Relaxed structures from a DFT study of Si on Hf's site in a stack of amorphous HfO2 between Ru(0001) electrodes

They can include metastable forms and reference structures, such as a clean host or a free molecule. Learned potentials proposed many of the starting structures, and made any amorphous part.

A periodic cell (Hf42O86Ru75Si), relaxed in r2SCAN:
204
Lattice="9.7515 0 0 0.3751 9.7442 0 0.8912 0.2495 27.3937" pbc="T T T"
Ru 9.313 0.367 0.007
Ru 2.187 1.004 0.019
Ru 7.433 2.338 0.029
Ru 5.63 4.21 0.023
Ru 8.932 7.434 0.013
Ru 0.267 2.875 0.084
Ru 8.176 4.842 0.054
Ru 3.686 0.539 2.028
Ru 6.311 1.198 2.035
Ru 4.43 3.15 2.028
Ru 2.562 5.118 1.981
Ru 5.174 5.772 2.004
Ru 7.802 6.39 2.044
Ru 0.69 7.035 2.007
Ru 3.315 7.692 1.99
Ru 5.95 8.347 1.998
Ru 8.556 8.992 2.05
Ru 1.435 9.645 2.039
Ru 8.929 1.836 2.112
Ru 1.8 2.495 2.116
Ru 7.069 3.781 2.15
Ru 9.69 4.457 2.098
Ru 9.296 0.325 4.218
Ru 2.185 0.979 4.187
Ru 4.806 1.627 4.177
Ru 7.423 2.257 4.211
Ru 0.282 2.941 4.208
Ru 2.921 3.618 4.168
Ru 5.531 4.275 4.169
Ru 8.19 4.896 4.198
Ru 1.07 5.553 4.185
Ru 3.684 6.198 4.17
Ru 6.283 6.852 4.186
Ru 8.944 7.497 4.193
Ru 1.808 8.134 4.18
Ru 4.435 8.782 4.174
Ru 7.046 9.431 4.186
Ru 3.648 0.56 6.338
Ru 6.29 1.205 6.343
Ru 1.757 2.493 6.288
Ru 4.418 3.155 6.285
Ru 7.023 3.804 6.305
Ru 9.676 4.464 6.343
Ru 2.562 5.127 6.322
Ru 7.788 6.404 6.279
Ru 0.662 7.058 6.339
Ru 3.28 7.713 6.339
Ru 8.912 1.85 6.389
Ru 5.175 5.772 6.367
Ru 5.898 8.367 6.356
Ru 8.538 9.007 6.38
Ru 1.411 9.686 6.355
Ru 2.888 3.569 8.247
Ru 4.782 1.691 8.342
Ru 8.137 4.885 8.305
Ru 2.155 1.064 8.417
Ru 7.378 2.33 8.371
Ru 5.507 4.219 8.446
Ru 6.363 6.867 8.411
Ru 8.891 7.434 8.404
Ru 1.744 8.152 8.35
Ru 4.349 8.82 8.413
Ru 6.984 9.486 8.415
Ru 9.281 0.327 8.514
Ru 9.982 2.96 8.476
Ru 1.091 5.576 8.466
Ru 3.687 6.237 8.452
O 7.723 6.962 10.328
O 5.136 4.093 10.54
O 4.103 8.926 10.514
O 6.33 0.141 10.573
O 9.621 3.146 10.617
O 9.022 0.252 10.684
O 1.483 5.47 10.675
O 3.834 6.283 10.724
O 2.441 2.259 10.839
Hf 3.118 4.167 10.805
Hf 9.191 5.092 10.871
Hf 2.245 7.592 10.926
Hf 5.883 5.926 11.012
Hf 0.685 1.459 11.448
Si 5.358 9.44 11.387
Hf 8.252 8.566 11.516
O 7.375 4.756 11.732
O 9.992 7.373 11.736
O 6.022 8.029 11.998
O 2.003 9.415 11.963
O 4.506 0.652 12.63
O 3.491 4.122 12.84
O 9.591 4.686 13.003
O 2.46 7.055 13.141
O 5.493 5.91 13.204
O 9.473 1.687 13.345
O 8.174 6.847 13.302
O 7.777 9.333 13.447
Hf 4.469 2.492 13.719
O 6.341 3.041 13.686
Hf 7.478 4.664 13.748
Hf 10.203 6.574 13.715
O 2.302 1.712 13.767
Hf 2.794 9.347 13.812
Hf 6.439 7.695 14.041
Hf 3.692 5.764 14.227
Hf 0.877 2.96 14.546
O 4.479 8.27 14.46
O 0.823 8.721 14.46
O 1.686 4.962 14.639
Hf 8.554 0.519 14.819
O 4.315 4.115 15.228
O 8.747 3.842 15.258
O 6.879 6.005 15.274
O 4.471 1.52 15.555
O 9.734 6.546 15.828
O 6.583 8.526 15.936
O 2.749 9.54 15.865
O 9.948 1.631 16.043
O 2.84 6.747 16.091
O 7.407 1.473 16.179
O 2.062 3.091 16.326
Hf 4.772 9.395 16.412
O 9.008 8.902 16.485
Hf 1.281 8.297 16.566
Hf 1.548 5.123 16.711
Hf 7.77 6.99 16.809
Hf 4.157 3.083 16.941
Hf 8.073 3.295 17.068
O 6.061 3.524 17.655
O 5.506 6.505 17.709
O 3.306 4.752 17.812
Hf 7.569 0.223 17.949
O 5.592 0.618 17.944
O 10.063 3.934 17.945
O 7.997 5.283 17.91
Hf 1.114 1.916 17.982
O 1.258 6.697 18.049
O 3.925 8.733 18.063
O 1.165 9.609 18.178
O 3.157 1.784 18.272
Hf 3.529 6.788 18.388
O 8.575 1.934 18.502
O 7.663 8.054 18.526
Hf 6.127 5.134 19.006
Hf 4.469 0.771 19.671
Hf 9.664 5.436 19.718
O 2.583 7.558 20.046
O 4.436 5.996 20.069
O 8.73 9.724 20.081
O 7.43 6.099 20.242
Hf 1.141 8.957 20.197
O 0.791 1.582 20.294
O 1.663 4.804 20.25
O 5.658 8.708 20.348
O 8.606 3.89 20.408
O 9.628 7.382 20.413
O 5.786 3.994 20.637
O 6.244 1.404 20.662
Hf 7.577 8.065 20.733
Hf 8.407 1.959 20.849
O 3.339 9.727 20.781
O 3.708 2.467 20.873
Hf 3.285 4.543 21.317
Hf 4.141 7.767 21.402
Hf 2.101 1.452 22.047
Hf 7.083 5.016 22.013
O 6.011 6.89 22.188
O 1.332 9.303 22.173
Hf 5.402 2.421 22.255
O 3.029 6.237 22.416
O 7.384 3.009 22.482
O 8.926 5.675 22.474
O 9.024 1.33 22.738
O 2.081 3.447 22.676
O 7.832 8.626 22.733
O 4.873 4.268 22.89
O 4.023 1.17 23.011
O 4.138 8.345 23.359
Hf 9.546 9.154 23.565
O 10.418 7.404 24.002
O 1.754 1.292 24.126
O 6.997 5.354 24.111
Hf 6.223 7.482 24.166
Hf 2.684 6.895 24.294
Hf 8.047 2.241 24.417
O 6.03 2.377 24.438
O 9.404 3.702 24.43
Hf 9.178 5.812 24.436
Hf 1.666 3.256 24.725
Hf 3.549 0.245 24.762
Hf 5.381 4.309 24.968
O 1.587 5.354 25.043
O 4.63 6.32 25.029
O 8.538 0.429 25.179
O 7.976 7.39 25.215
O 3.569 3.578 25.259
O 2.602 8.602 25.341
O 5.703 9.118 25.256
Ru 1.885 5.714 27.299
Ru 4.594 6.403 27.277
Ru 7.298 7.065 27.303
Ru 5.384 9.048 27.33
Ru 8.022 9.728 27.332
Ru 5.725 1.91 27.355
Ru 3.763 3.773 27.36
Ru 2.7 8.42 27.366

A periodic cell (Hf42O86Ru75Si), relaxed in r2SCAN:
204
Lattice="9.7515 0 0 0.3751 9.7442 0 0.8912 0.2495 27.3937" pbc="T T T"
Ru 2.065 0.951 0.017
Ru 7.309 2.275 0.044
Ru 8.058 4.768 0.048
Ru 0.159 2.813 0.071
Ru 5.507 4.141 0.052
Ru 3.555 0.474 2.036
Ru 4.299 3.08 2.046
Ru 2.438 5.048 1.978
Ru 5.042 5.7 2.024
Ru 7.682 6.317 2.046
Ru 0.567 6.971 1.985
Ru 3.18 7.624 1.984
Ru 5.82 8.279 2.015
Ru 8.436 8.927 2.042
Ru 1.301 9.579 2.022
Ru 6.182 1.131 2.056
Ru 8.805 1.77 2.101
Ru 1.676 2.436 2.105
Ru 6.941 3.715 2.149
Ru 9.564 4.389 2.089
Ru 9.169 0.256 4.209
Ru 2.048 0.908 4.189
Ru 4.672 1.569 4.199
Ru 7.298 2.19 4.218
Ru 9.908 2.871 4.209
Ru 2.792 3.543 4.192
Ru 5.404 4.183 4.19
Ru 8.064 4.817 4.204
Ru 0.948 5.478 4.178
Ru 3.537 6.117 4.176
Ru 6.159 6.776 4.179
Ru 8.819 7.427 4.182
Ru 1.678 8.061 4.175
Ru 4.295 8.711 4.172
Ru 6.933 9.356 4.19
Ru 3.523 0.49 6.325
Ru 6.15 1.136 6.343
Ru 1.623 2.424 6.307
Ru 4.27 3.098 6.315
Ru 6.897 3.716 6.325
Ru 9.557 4.396 6.349
Ru 5.041 5.686 6.332
Ru 7.66 6.334 6.278
Ru 0.538 6.973 6.325
Ru 3.143 7.629 6.339
Ru 5.778 8.299 6.295
Ru 1.285 9.589 6.346
Ru 8.777 1.776 6.39
Ru 2.425 5.026 6.37
Ru 8.429 8.926 6.369
Ru 7.969 4.838 8.311
Ru 6.176 6.763 8.303
Ru 2.015 0.935 8.385
Ru 4.658 1.56 8.393
Ru 7.224 2.229 8.384
Ru 2.725 3.393 8.385
Ru 3.596 6.183 8.443
Ru 8.745 7.358 8.406
Ru 1.636 8.067 8.36
Ru 4.25 8.747 8.412
Ru 6.896 9.385 8.39
Ru 9.178 0.262 8.487
Ru 9.825 2.895 8.456
Ru 5.406 4.169 8.463
Ru 0.998 5.522 8.468
O 8.118 6.866 10.38
O 5.193 4.193 10.538
O 4.207 8.966 10.537
O 6.847 9.798 10.458
O 9.065 0.309 10.632
Si 4.871 0.539 10.632
O 2.313 2.536 10.556
O 9.451 3.147 10.56
O 1.499 5.541 10.65
O 3.888 6.366 10.715
Hf 3.223 4.334 10.858
Hf 9.25 5.11 10.946
Hf 6.012 6.095 10.976
Hf 2.379 7.76 10.971
Hf 0.664 1.538 11.365
Hf 8.277 8.588 11.516
O 7.404 4.864 11.789
O 10.157 7.561 11.845
O 6.356 7.881 11.939
O 2.134 9.61 11.931
O 4.704 1.266 12.107
O 3.511 4.172 12.847
O 9.702 4.73 12.976
O 2.594 7.195 13.164
O 9.596 1.742 13.319
O 5.48 6.003 13.257
O 8.314 6.883 13.436
O 7.863 9.399 13.443
Hf 4.605 2.562 13.658
Hf 10.299 6.676 13.727
O 2.458 1.776 13.794
O 6.479 3.12 13.779
Hf 7.588 4.741 13.802
Hf 2.792 9.426 13.841
Hf 6.477 7.754 13.953
Hf 3.739 5.789 14.243
O 4.632 8.675 14.319
Hf 1.001 3.013 14.532
O 0.88 8.782 14.478
O 1.752 5.03 14.646
Hf 8.62 0.589 14.801
O 4.399 4.187 15.236
O 8.891 3.914 15.277
O 6.924 6.033 15.293
O 4.591 1.617 15.532
O 9.836 6.613 15.873
O 6.629 8.566 15.928
O 2.819 9.589 15.902
O 10.058 1.673 16.021
O 2.97 6.825 16.062
O 7.504 1.549 16.175
O 2.149 3.162 16.328
Hf 4.87 9.51 16.368
O 9.068 8.972 16.471
Hf 1.335 8.358 16.584
Hf 1.628 5.194 16.718
Hf 7.811 7.053 16.79
Hf 4.255 3.155 16.926
Hf 8.162 3.362 17.067
O 6.157 3.587 17.656
O 5.617 6.556 17.714
O 3.401 4.828 17.811
Hf 7.653 0.282 17.943
O 5.691 0.71 17.925
Hf 1.203 1.973 17.944
O 8.09 5.349 17.926
O 10.158 3.995 17.954
O 1.393 6.78 18.042
O 4.076 8.823 18.079
O 1.236 9.666 18.189
O 3.239 1.84 18.252
Hf 3.641 6.876 18.366
O 8.672 1.989 18.492
O 7.739 8.116 18.528
Hf 6.215 5.186 19.004
Hf 4.534 0.784 19.629
Hf 9.727 5.46 19.725
O 2.666 7.603 20.035
O 4.518 6.067 20.06
O 8.814 9.766 20.082
Hf 1.218 8.993 20.19
O 0.855 1.623 20.317
O 1.728 4.83 20.258
O 7.487 6.152 20.269
O 8.63 3.933 20.386
O 9.706 7.412 20.411
O 5.738 8.748 20.375
O 6.316 1.447 20.637
O 5.791 4.053 20.642
Hf 7.663 8.119 20.737
Hf 8.475 1.998 20.836
O 3.404 9.761 20.766
O 3.769 2.485 20.866
Hf 3.39 4.581 21.275
Hf 4.206 7.806 21.402
Hf 2.174 1.49 22.02
Hf 7.112 5.053 22.024
Hf 5.458 2.429 22.238
O 6.053 6.92 22.227
O 1.417 9.326 22.173
O 3.095 6.258 22.399
O 7.434 3.043 22.471
O 8.959 5.673 22.491
O 9.064 1.353 22.729
O 2.15 3.48 22.669
O 7.928 8.646 22.752
O 4.914 4.272 22.897
O 4.087 1.174 23.011
O 4.18 8.351 23.38
Hf 9.652 9.189 23.563
O 10.438 7.394 23.974
O 1.799 1.311 24.102
O 7.023 5.372 24.132
Hf 6.238 7.481 24.203
Hf 2.704 6.894 24.272
Hf 8.103 2.25 24.397
O 6.085 2.383 24.42
O 9.432 3.719 24.439
Hf 9.198 5.827 24.446
Hf 3.56 0.241 24.744
Hf 1.704 3.275 24.68
Hf 5.402 4.294 24.964
O 1.603 5.361 25.049
O 4.631 6.303 25.032
O 8.71 0.476 25.202
O 3.592 3.553 25.257
O 7.993 7.387 25.292
O 2.587 8.605 25.31
O 5.713 9.126 25.289
Ru 1.775 5.655 27.287
Ru 4.484 6.354 27.277
Ru 7.166 6.993 27.335
Ru 2.588 8.365 27.342
Ru 5.266 8.986 27.347
Ru 10.051 0.55 27.357
Ru 5.6 1.846 27.376
Ru 3.671 3.714 27.36
Ru 9.685 7.612 27.389
Ru 7.876 9.646 27.375

A periodic cell (Hf42O86Ru75Si), relaxed in r2SCAN:
204
Lattice="9.7515 0 0 0.3751 9.7442 0 0.8912 0.2495 27.3937" pbc="T T T"
Ru 9.307 0.362 0
Ru 2.181 0.999 0.015
Ru 7.428 2.333 0.025
Ru 5.625 4.205 0.019
Ru 8.171 4.837 0.048
Ru 8.926 7.429 0.008
Ru 0.262 2.87 0.08
Ru 3.681 0.534 2.024
Ru 6.306 1.193 2.03
Ru 4.425 3.145 2.024
Ru 2.557 5.113 1.976
Ru 5.169 5.768 2
Ru 7.797 6.385 2.04
Ru 0.684 7.03 2.002
Ru 3.309 7.687 1.985
Ru 5.945 8.342 1.994
Ru 8.55 8.987 2.045
Ru 1.429 9.64 2.033
Ru 8.924 1.831 2.107
Ru 1.794 2.49 2.111
Ru 7.064 3.776 2.145
Ru 9.685 4.452 2.093
Ru 9.29 0.32 4.212
Ru 2.179 0.973 4.181
Ru 4.8 1.623 4.173
Ru 7.417 2.252 4.206
Ru 0.277 2.936 4.204
Ru 2.915 3.613 4.164
Ru 5.526 4.269 4.165
Ru 8.185 4.89 4.193
Ru 1.065 5.547 4.181
Ru 3.679 6.193 4.165
Ru 6.278 6.847 4.182
Ru 8.938 7.491 4.188
Ru 1.803 8.128 4.174
Ru 4.429 8.776 4.169
Ru 7.041 9.426 4.181
Ru 3.643 0.554 6.33
Ru 6.285 1.2 6.338
Ru 1.752 2.488 6.283
Ru 4.413 3.15 6.281
Ru 7.017 3.799 6.301
Ru 9.671 4.458 6.339
Ru 2.557 5.122 6.317
Ru 7.783 6.398 6.275
Ru 0.656 7.053 6.334
Ru 3.275 7.708 6.334
Ru 1.404 9.679 6.346
Ru 8.907 1.845 6.384
Ru 5.169 5.766 6.364
Ru 5.893 8.361 6.353
Ru 8.532 9.002 6.375
Ru 2.882 3.563 8.244
Ru 4.772 1.686 8.338
Ru 8.131 4.879 8.301
Ru 1.739 8.148 8.345
Ru 2.146 1.053 8.403
Ru 7.372 2.324 8.367
Ru 5.499 4.214 8.442
Ru 3.682 6.233 8.448
Ru 6.358 6.862 8.407
Ru 8.885 7.429 8.399
Ru 4.343 8.816 8.409
Ru 6.978 9.482 8.411
Ru 9.277 0.322 8.509
Ru 9.977 2.953 8.473
Ru 1.086 5.57 8.462
O 7.718 6.958 10.325
O 5.127 4.094 10.537
O 4.096 8.931 10.51
O 6.324 0.141 10.567
O 9.603 3.145 10.609
O 9.013 0.246 10.676
O 1.473 5.472 10.669
O 3.826 6.288 10.722
Hf 3.109 4.17 10.806
O 2.429 2.277 10.89
Hf 9.181 5.094 10.867
Hf 2.237 7.596 10.924
Hf 5.875 5.926 11.009
Hf 0.671 1.462 11.443
Si 5.352 9.443 11.383
Hf 8.244 8.564 11.512
O 7.367 4.756 11.73
O 9.985 7.374 11.734
O 6.016 8.031 11.994
O 1.995 9.419 11.962
O 4.504 0.655 12.626
O 3.489 4.131 12.842
O 9.585 4.687 12.999
O 2.453 7.056 13.14
O 5.487 5.914 13.202
O 9.47 1.688 13.342
O 8.167 6.846 13.3
O 7.774 9.333 13.443
Hf 4.46 2.493 13.714
O 6.333 3.042 13.685
Hf 7.471 4.664 13.746
Hf 10.196 6.572 13.713
O 2.301 1.71 13.782
Hf 2.785 9.347 13.811
Hf 6.433 7.697 14.038
Hf 3.687 5.766 14.226
Hf 0.874 2.961 14.545
O 4.472 8.271 14.458
O 0.817 8.722 14.459
O 1.68 4.963 14.639
Hf 8.549 0.52 14.816
O 4.309 4.117 15.229
O 8.742 3.842 15.257
O 6.872 6.006 15.271
O 4.467 1.522 15.554
O 9.727 6.546 15.826
O 6.577 8.527 15.933
O 2.743 9.536 15.867
O 9.943 1.631 16.041
O 2.834 6.748 16.092
O 7.402 1.473 16.176
O 2.056 3.092 16.327
Hf 4.767 9.397 16.409
O 9.002 8.902 16.483
Hf 1.273 8.297 16.565
Hf 1.542 5.123 16.711
Hf 7.763 6.989 16.806
Hf 4.152 3.082 16.939
Hf 8.069 3.294 17.066
O 6.057 3.522 17.654
O 5.501 6.503 17.703
O 3.301 4.753 17.813
Hf 7.563 0.222 17.946
O 5.587 0.62 17.941
O 10.057 3.934 17.945
O 7.99 5.283 17.907
Hf 1.108 1.916 17.979
O 1.251 6.697 18.048
O 3.927 8.735 18.065
O 1.161 9.608 18.178
O 3.151 1.784 18.27
Hf 3.523 6.791 18.384
O 8.571 1.931 18.498
O 7.654 8.053 18.523
Hf 6.12 5.134 19
Hf 4.462 0.768 19.667
Hf 9.66 5.431 19.723
O 2.575 7.556 20.043
O 4.431 6.001 20.063
O 8.723 9.721 20.078
O 7.422 6.097 20.239
Hf 1.133 8.955 20.197
O 0.782 1.58 20.296
O 1.658 4.797 20.252
O 5.653 8.709 20.349
O 8.588 3.886 20.397
O 9.62 7.38 20.412
O 5.764 3.998 20.636
O 6.239 1.406 20.656
Hf 7.57 8.063 20.729
Hf 8.4 1.955 20.845
O 3.331 9.724 20.777
O 3.702 2.46 20.871
Hf 3.29 4.54 21.31
Hf 4.133 7.765 21.399
Hf 2.097 1.449 22.043
Hf 7.075 5.013 22.009
O 6.003 6.886 22.185
O 1.324 9.301 22.172
Hf 5.396 2.416 22.253
O 3.028 6.232 22.412
O 7.378 3.008 22.477
O 8.921 5.664 22.465
O 9.007 1.321 22.738
O 2.08 3.444 22.673
O 7.823 8.619 22.732
O 4.867 4.263 22.89
O 4.02 1.164 23.009
O 4.129 8.341 23.356
Hf 9.539 9.147 23.566
O 10.415 7.395 23.988
O 1.749 1.288 24.121
O 6.994 5.353 24.106
Hf 6.224 7.48 24.161
Hf 2.681 6.89 24.289
Hf 8.043 2.237 24.412
O 6.026 2.375 24.434
O 9.401 3.696 24.424
Hf 9.175 5.806 24.427
Hf 1.664 3.252 24.72
Hf 3.541 0.239 24.758
Hf 5.377 4.307 24.965
O 1.582 5.35 25.039
O 4.626 6.317 25.025
O 8.536 0.425 25.181
O 7.978 7.388 25.208
O 3.566 3.573 25.257
O 2.59 8.598 25.336
O 5.697 9.115 25.251
Ru 1.88 5.71 27.294
Ru 4.588 6.398 27.272
Ru 7.293 7.06 27.298
Ru 5.379 9.043 27.326
Ru 8.016 9.723 27.329
Ru 5.72 1.904 27.35
Ru 3.758 3.768 27.357
Ru 2.694 8.414 27.361

A periodic cell (Hf42O86Ru75Si), relaxed in r2SCAN:
204
Lattice="9.7515 0 0 0.3751 9.7442 0 0.8912 0.2495 27.3937" pbc="T T T"
Ru 2.088 0.947 0.012
Ru 7.33 2.272 0.036
Ru 5.533 4.143 0.043
Ru 8.077 4.767 0.038
Ru 0.174 2.81 0.062
Ru 3.575 0.472 2.027
Ru 6.204 1.126 2.045
Ru 4.322 3.078 2.036
Ru 2.458 5.049 1.972
Ru 5.063 5.7 2.013
Ru 7.704 6.316 2.039
Ru 0.586 6.969 1.984
Ru 3.2 7.622 1.978
Ru 5.843 8.275 2.008
Ru 8.454 8.922 2.038
Ru 1.321 9.575 2.021
Ru 8.827 1.766 2.1
Ru 1.694 2.43 2.098
Ru 6.966 3.711 2.143
Ru 9.587 4.388 2.079
Ru 9.185 0.254 4.208
Ru 2.074 0.9 4.178
Ru 4.694 1.56 4.183
Ru 7.323 2.186 4.208
Ru 9.925 2.87 4.2
Ru 2.818 3.54 4.17
Ru 5.426 4.184 4.175
Ru 8.085 4.819 4.195
Ru 0.962 5.479 4.178
Ru 3.561 6.122 4.168
Ru 6.179 6.775 4.173
Ru 8.838 7.423 4.185
Ru 1.696 8.056 4.171
Ru 4.315 8.706 4.163
Ru 6.949 9.355 4.186
Ru 3.535 0.49 6.333
Ru 6.18 1.13 6.321
Ru 1.653 2.416 6.28
Ru 4.293 3.075 6.309
Ru 6.922 3.72 6.306
Ru 9.573 4.389 6.339
Ru 2.444 5.027 6.33
Ru 5.061 5.685 6.322
Ru 7.678 6.329 6.277
Ru 0.544 6.975 6.335
Ru 3.157 7.633 6.334
Ru 5.794 8.294 6.301
Ru 1.3 9.598 6.334
Ru 8.803 1.771 6.392
Ru 8.433 8.921 6.381
Ru 2.772 3.464 8.29
Ru 8.001 4.83 8.306
Ru 6.183 6.756 8.31
Ru 2.023 0.949 8.376
Ru 4.703 1.554 8.393
Ru 7.272 2.233 8.365
Ru 5.406 4.165 8.429
Ru 3.597 6.161 8.434
Ru 8.738 7.358 8.437
Ru 1.628 8.074 8.36
Ru 4.242 8.732 8.398
Ru 6.867 9.393 8.39
Ru 9.186 0.259 8.512
Ru 9.883 2.883 8.468
Ru 1.005 5.501 8.463
O 5.783 0.689 10.208
O 5.176 4.12 10.52
O 7.998 6.861 10.454
O 9.458 3.104 10.557
O 4.038 8.888 10.574
O 8.897 0.28 10.676
O 1.476 5.484 10.671
O 3.868 6.298 10.705
Hf 3.151 4.234 10.833
Hf 9.21 5.064 10.9
Hf 5.951 5.947 10.92
Hf 2.327 7.654 10.947
O 2.328 2.457 11.129
Si 5.293 9.607 11.305
Hf 0.617 1.502 11.428
Hf 8.442 8.477 11.585
O 7.385 4.77 11.764
O 10.149 7.456 11.841
O 6.237 8.311 11.821
O 1.996 9.513 11.988
O 4.469 0.724 12.632
O 3.62 4.241 12.86
O 9.647 4.737 13.005
O 5.542 6.128 13.116
O 2.55 7.108 13.156
O 8.257 6.918 13.314
O 9.552 1.755 13.357
O 7.885 9.404 13.458
Hf 4.523 2.583 13.735
O 6.398 3.125 13.728
Hf 7.538 4.747 13.767
Hf 10.306 6.621 13.761
Hf 2.868 9.471 13.808
O 2.407 1.8 13.899
Hf 6.503 7.835 13.982
Hf 3.808 5.862 14.226
O 4.555 8.383 14.434
O 0.9 8.783 14.483
Hf 0.95 3.037 14.555
O 1.764 5.028 14.649
Hf 8.634 0.58 14.843
O 4.381 4.197 15.248
O 6.888 6.108 15.236
O 8.806 3.922 15.272
O 4.565 1.596 15.577
O 9.798 6.602 15.847
O 6.649 8.606 15.907
O 2.829 9.593 15.881
O 10.019 1.71 16.06
O 2.924 6.821 16.101
O 7.482 1.534 16.193
O 2.129 3.17 16.357
Hf 4.848 9.472 16.411
O 9.075 8.961 16.497
Hf 1.35 8.362 16.571
Hf 1.631 5.193 16.727
Hf 7.797 7.051 16.801
Hf 4.228 3.15 16.952
Hf 8.147 3.352 17.079
O 6.134 3.577 17.663
O 5.59 6.572 17.696
O 3.392 4.826 17.836
O 5.673 0.679 17.948
O 8.049 5.346 17.9
Hf 7.643 0.277 17.96
Hf 1.183 1.984 17.992
O 10.129 4.009 17.964
O 1.347 6.77 18.055
O 4.031 8.816 18.095
O 1.243 9.672 18.187
O 3.228 1.846 18.28
Hf 3.602 6.87 18.387
O 8.656 1.984 18.511
O 7.719 8.107 18.526
Hf 6.187 5.194 18.997
Hf 4.53 0.8 19.659
Hf 9.729 5.467 19.741
O 4.509 6.076 20.061
O 2.643 7.602 20.051
O 8.796 9.764 20.087
Hf 1.202 9 20.195
O 0.85 1.631 20.31
O 1.726 4.831 20.265
O 7.476 6.149 20.25
O 8.621 3.933 20.383
O 9.689 7.422 20.419
O 5.731 8.757 20.378
O 5.781 4.058 20.635
O 6.311 1.456 20.653
Hf 8.46 2 20.846
Hf 7.647 8.108 20.751
O 3.398 9.763 20.775
O 3.77 2.486 20.88
Hf 3.387 4.579 21.294
Hf 4.199 7.812 21.408
Hf 2.171 1.494 22.035
Hf 7.112 5.051 22.012
O 6.059 6.928 22.211
O 1.403 9.34 22.172
Hf 5.457 2.435 22.26
O 3.099 6.26 22.404
O 7.434 3.05 22.474
O 8.963 5.681 22.461
O 9.046 1.344 22.735
O 2.154 3.481 22.675
O 7.91 8.641 22.767
O 4.922 4.283 22.896
O 4.085 1.178 23.019
O 4.179 8.357 23.376
Hf 9.644 9.185 23.572
O 10.453 7.392 23.948
O 1.798 1.313 24.107
O 7.036 5.383 24.117
Hf 6.268 7.497 24.19
Hf 2.718 6.896 24.281
Hf 8.106 2.255 24.413
O 6.088 2.391 24.422
O 9.442 3.722 24.415
Hf 9.213 5.825 24.424
Hf 1.709 3.273 24.708
Hf 3.563 0.243 24.755
Hf 5.416 4.315 24.97
O 1.606 5.364 25.043
O 4.65 6.316 25.026
O 8.706 0.472 25.208
O 3.605 3.574 25.247
O 8.021 7.395 25.273
O 2.583 8.61 25.308
O 5.724 9.129 25.277
Ru 1.792 5.655 27.282
Ru 4.505 6.354 27.273
Ru 7.188 6.991 27.321
Ru 2.605 8.364 27.34
Ru 5.288 8.982 27.339
Ru 10.076 0.549 27.358
Ru 5.618 1.844 27.364
Ru 3.686 3.714 27.35
Ru 9.707 7.612 27.385
Ru 7.9 9.647 27.365
